Relaxed surfaces of Ti4O5N2 (P-1)

Miller indices refer to the conventional cell with roughly a = 5.6 Å, b = 7.2 Å, c = 6.9 Å, alpha = 64.1°, beta = 104.3°, gamma = 108.7°. A slab's termination, or an adsorbate's site, needn't be the most stable one. Unless it was free, the lattice is the bulk crystal's, which may come from another functional.

A (10-2) slab (16 N, 40 O and 32 Ti atoms), relaxed in r2SCAN:
88
Lattice="7.1021 0 0 0.5019 11.6007 0 0 0 26.4461" pbc="T T F"
O 3.424 4.245 7.492
O 2.377 7.229 7.678
O 1.337 10.008 7.995
O 0.142 1.259 8.181
N 0.968 4.85 8.426
Ti 2.691 5.616 8.555
Ti 4.109 3.148 8.725
O 3.959 1.307 8.828
Ti 0.332 3.047 8.763
N 5.823 3.82 8.801
O 6.979 7.603 8.799
Ti 1.658 8.38 8.839
O 4.721 6.543 8.885
Ti 0.618 11.266 9.045
Ti 6.495 5.702 9.091
N 5.951 10.245 9.207
Ti 5.183 8.321 9.331
Ti 4.311 11.147 9.427
N 3.47 9.294 9.542
O 3.241 4.148 10.022
O 1.757 0.103 10.118
O 2.157 6.822 10.211
O 0.681 2.804 10.599
O 0.999 9.51 10.663
O 6.633 5.486 10.927
O 5.593 8.245 11.135
N 6.439 0.419 11.205
Ti 2.744 9.868 11.303
N 4.529 11.044 11.332
Ti 6.35 10.205 11.395
Ti 1.104 1.16 11.556
O 5.253 3.068 11.696
O 2.954 1.99 11.864
Ti 3.367 3.926 11.917
Ti 4.712 1.237 11.955
Ti 2.385 6.67 12.001
Ti 6.989 3.866 12.084
N 4.117 5.756 12.115
Ti 5.746 6.694 12.201
N 1.687 4.758 12.451
O 3.021 8.459 12.462
O 2.082 11.207 12.695
O 0.576 7.191 12.938
O 0.424 2.311 13.14
O 6.485 9.871 13.306
O 6.334 4.99 13.508
O 4.828 0.975 13.751
O 3.889 3.723 13.984
N 5.222 7.423 13.995
Ti 1.164 5.487 14.245
N 2.792 6.426 14.331
Ti 4.525 5.511 14.445
Ti 7.023 8.316 14.362
Ti 3.543 8.256 14.529
Ti 2.198 10.944 14.491
O 3.956 10.191 14.582
O 1.657 9.113 14.75
Ti 5.805 11.021 14.89
N 2.381 1.138 15.114
Ti 0.559 1.976 15.051
Ti 4.166 2.313 15.144
N 7.071 0.162 15.241
O 1.317 3.936 15.311
O 7.379 6.696 15.519
O 5.911 2.672 15.783
O 6.229 9.378 15.847
O 4.752 5.359 16.235
O 4.65 0.478 16.328
O 3.668 8.033 16.424
N 3.44 2.887 16.905
Ti 2.599 1.035 17.02
Ti 1.727 3.86 17.115
N 0.959 1.936 17.239
Ti 6.292 0.916 17.401
Ti 0.415 6.479 17.355
Ti 5.252 3.801 17.607
O 7.033 4.578 17.647
O 2.188 5.639 17.561
N 1.087 8.361 17.645
O 2.951 10.875 17.618
Ti 2.801 9.034 17.721
Ti 6.578 9.135 17.683
Ti 4.219 6.565 17.891
N 5.942 7.332 18.02
O 6.768 10.923 18.265
O 5.573 2.173 18.451
O 4.533 4.953 18.769
O 3.486 7.937 18.954

A (10-2) slab (16 N, 40 O and 32 Ti atoms), relaxed in r2SCAN:
88
Lattice="7.1021 0 0 0.5019 11.6007 0 0 0 25.6498" pbc="T T F"
O 0.585 2.821 7.419
O 6.643 5.606 7.65
O 1.302 9.847 7.586
O 5.865 8.377 7.841
N 4.549 10.873 8.027
N 6.389 0.451 8.115
Ti 6.606 10.124 8.227
O 5.15 3.129 8.356
Ti 4.605 0.972 8.532
Ti 0.877 1.417 8.535
O 2.866 2.017 8.479
Ti 6.866 4.026 8.506
Ti 2.871 10.056 8.499
Ti 5.906 6.868 8.749
Ti 3.469 3.781 8.947
N 4.177 5.704 8.852
N 1.685 4.776 9.231
Ti 2.558 6.547 9.162
O 3.118 8.415 9.269
O 2.125 11.339 9.617
O 0.517 7.22 9.747
O 0.302 2.409 9.945
O 6.581 9.899 10.109
O 6.337 4.966 10.32
O 4.786 0.917 10.453
O 3.876 3.688 10.758
N 5.22 7.45 10.831
Ti 0.989 5.325 10.998
N 2.781 6.421 11.043
Ti 4.617 5.639 11.078
Ti 7.068 8.193 11.274
Ti 3.537 8.314 11.348
O 4.008 10.167 11.258
O 1.666 9.099 11.494
Ti 5.781 10.937 11.525
Ti 2.108 10.991 11.514
N 2.39 1.241 11.763
Ti 0.688 2.107 11.779
Ti 4.123 2.153 11.783
N 7.032 0.249 12.017
O 1.283 3.931 12.144
O 0.325 6.678 12.377
O 5.881 2.667 12.598
O 6.252 9.401 12.683
O 4.742 5.333 12.967
O 4.611 0.466 13.051
O 3.566 8.056 13.273
O 2.608 10.803 13.506
N 3.46 2.885 13.633
Ti 2.702 1.026 13.871
Ti 6.369 0.98 13.867
N 1 1.893 13.887
Ti 1.784 3.743 14.136
Ti 5.212 3.797 14.125
O 2.225 5.635 14.156
Ti 0.355 6.42 14.302
O 6.986 4.567 14.392
Ti 3.926 6.541 14.376
N 1.111 8.313 14.607
Ti 6.376 9.095 14.572
Ti 2.902 9.409 14.652
N 5.774 7.284 14.819
O 7.118 11.046 14.892
O 5.705 2.216 15.197
O 4.657 9.768 15.33
O 4.413 4.835 15.541
O 3.087 0.724 15.705
O 3.375 7.514 15.903
O 1.766 3.395 16.033
O 0.774 6.319 16.381
N 2.207 9.958 16.419
Ti 1.334 8.187 16.488
Ti 7.525 10.953 16.703
N 6.817 9.03 16.798
Ti 5.088 7.867 16.901
Ti 2.512 1.717 17.114
Ti 5.887 2.161 17.118
Ti 4.127 10.708 17.143
O 0.524 1.116 17.171
Ti 1.02 4.678 17.151
O 5.342 0.004 17.294
Ti 4.388 4.61 17.423
N 4.103 2.682 17.535
N 6.444 3.861 17.623
O 5.129 6.357 17.809
O 4.351 9.128 18
O 2.59 4.887 18.064
O 2.805 0.312 18.23

A (011) slab (8 N, 20 O and 16 Ti atoms), relaxed in r2SCAN with the first 16 atoms held:
44
Lattice="5.6071 0 0 0.5329 7.376 0 0 0 25.91" pbc="T T F"
N 3.706 6.165 11.248
Ti 1.936 2.041 11.435
O 0.714 5.471 11.47
Ti 5.318 7.286 11.67
O 3.655 1.439 12.141
Ti 2.364 4.982 12.064
O 0.864 0.693 12.276
O 4.295 4.136 12.94
O 1.845 3.24 12.97
O 5.276 6.683 13.634
Ti 3.775 2.394 13.846
O 2.485 5.937 13.769
Ti 0.822 0.09 14.24
O 5.426 1.905 14.44
Ti 4.204 5.335 14.475
N 2.434 1.211 14.662
O 0.199 0.362 7.418
O 1.436 3.069 7.997
O 4.242 2.566 8.164
Ti 0.527 6.333 8.527
Ti 0.218 1.831 8.607
Ti 2.973 3.779 8.683
O 2.239 5.668 8.651
N 4.707 5.112 8.96
Ti 3.536 6.817 9.552
O 1.973 0.991 9.75
N 4.852 0.211 9.78
O 0.289 2.812 10.536
N 2.971 3.651 10.586
Ti 4.866 4.307 10.768
Ti 1.274 3.069 15.142
N 3.169 3.725 15.324
O 5.851 4.564 15.374
N 1.288 7.165 16.13
O 4.167 6.385 16.16
Ti 2.604 0.559 16.358
N 1.433 2.264 16.95
Ti 3.167 3.597 17.227
O 3.901 1.708 17.259
Ti 5.921 5.545 17.303
Ti 5.613 1.043 17.383
O 1.898 4.81 17.746
O 4.704 4.307 17.913
O 5.941 7.014 18.492

A (010) slab (8 N, 20 O and 16 Ti atoms), relaxed in r2SCAN:
44
Lattice="5.6071 0 0 -1.6964 6.6515 0 0 0 26.3285" pbc="T T F"
O 0.56 4.672 7.272
O 2.093 1.603 7.457
Ti 0.475 6.413 7.902
N 3.198 3.906 8.213
O 3.912 0.083 8.373
Ti 1.303 3.394 8.37
Ti 3.684 2.086 8.664
O -0.088 2.252 9.148
O -0.771 6.358 9.178
Ti 3.12 5.317 9.433
N 1.434 4.549 10.045
N 2.503 2.035 10.083
Ti 0.773 1.212 10.66
O 4.08 4.328 10.894
O 4.75 0.214 11.018
Ti 0.172 4.626 11.527
Ti 2.599 3.226 11.608
O 0.25 6.55 11.726
N 0.704 2.66 11.899
Ti 3.674 0.153 12.533
O 3.626 2.143 12.694
O 2.048 4.876 12.738
O 5.359 0.511 13.635
O -0.366 4.429 13.591
Ti -0.296 2.501 13.796
N 0.978 6.645 14.43
O 1.432 2.755 14.603
Ti -0.918 6.079 14.721
Ti 1.509 4.68 14.802
O 4.235 2.44 15.311
O 3.208 4.978 15.435
Ti 2.605 1.443 15.668
N 0.875 0.619 16.246
N 0.248 4.756 16.283
Ti 4.169 3.988 16.895
O 3.465 0.402 17.181
O 2.453 2.947 17.151
Ti 5.3 0.568 17.664
O -0.535 2.571 17.955
Ti 0.378 5.911 17.958
N 4.09 5.4 18.115
Ti 1.206 2.892 18.426
O 1.285 1.051 18.872
O 1.122 4.634 19.056

A (021) slab (16 N, 40 O and 32 Ti atoms), relaxed in r2SCAN:
88
Lattice="5.6071 0 0 -1.1636 12.3217 0 0 0 28.5182" pbc="T T F"
O -0.965 10.355 7.437
O 4.443 7.466 7.7
N 3.82 4.577 8.265
Ti -0.419 5.883 8.333
O 1.416 6.6 8.336
O 0.678 4.11 8.422
Ti -0.878 11.843 8.511
Ti 4.42 8.966 8.667
O 0.249 1.4 8.895
N 2.978 2.28 8.883
Ti 4.754 2.993 9.027
Ti 2.309 4.154 9.27
O 0.807 11.788 9.271
O 0.438 8.945 9.502
N 3.599 11.106 9.705
Ti 1.871 10.256 9.917
Ti 1.473 7.203 9.983
Ti 2.027 1.339 10.11
O -0.337 6.273 10.126
N 2.98 8.527 10.069
O 2.531 5.663 10.57
O 4.46 3.632 10.775
O 1.799 2.977 11.081
O 3.641 0.961 11.21
Ti 4.115 5.437 11.615
O 0.813 0.358 11.676
N 1.987 10.458 11.7
Ti 3.642 11.777 11.657
Ti 3.08 8.656 12.034
O 4.608 9.959 12.097
N 1.268 7.936 12.188
Ti 3.776 2.515 12.351
O 4.156 7.128 12.503
O 0.289 5.209 12.604
Ti 0.596 9.768 12.924
Ti 1.288 3.672 12.984
N 3.183 4.408 12.969
O -0.172 2.396 13.102
Ti 0.328 6.939 13.521
O 3.576 12.046 13.526
Ti 0.874 0.671 13.647
N 2.433 1.862 13.572
O 0.769 11.412 13.976
O 2.633 9.428 14.064
O 1.978 6.658 14.542
O 0.114 8.642 14.455
N 1.478 3.887 14.947
Ti 3.036 5.077 14.871
O 4.779 6.025 14.992
Ti 2.419 11.131 14.997
O 4.083 3.353 15.416
N 0.728 1.341 15.549
Ti 2.622 2.077 15.534
Ti 2.151 8.302 15.594
O 3.622 0.54 15.914
O 4.199 10.942 16.016
Ti 0.134 3.234 16.167
N 1.479 10.134 16.33
O 3.746 8.112 16.422
Ti -0.333 9.414 16.484
O 3.098 5.391 16.843
N 0.76 7.612 16.818
Ti 5.403 0.311 16.903
Ti 4.712 6.294 16.861
O 0.27 4.788 17.308
O 2.112 2.772 17.437
O 5.058 2.117 17.744
O 1.38 0.085 17.948
Ti 1.883 4.41 18.408
N -0.233 9.543 18.449
O 3.084 11.797 18.392
Ti 1.274 10.867 18.535
Ti 0.876 7.814 18.601
N 4.755 6.964 18.813
O 2.309 9.125 19.017
Ti 1.601 1.594 19.248
O 1.94 6.282 19.247
Ti 4.764 2.756 19.492
N 0.933 3.468 19.635
O 3.662 4.348 19.623
Ti 3.934 9.104 19.851
Ti 3.625 6.227 20.007
O 3.233 1.638 20.097
O 1.331 11.47 20.182
Ti 3.166 12.187 20.185
N 0.091 1.171 20.253
O 3.911 10.604 20.818
O 3.712 7.715 21.082
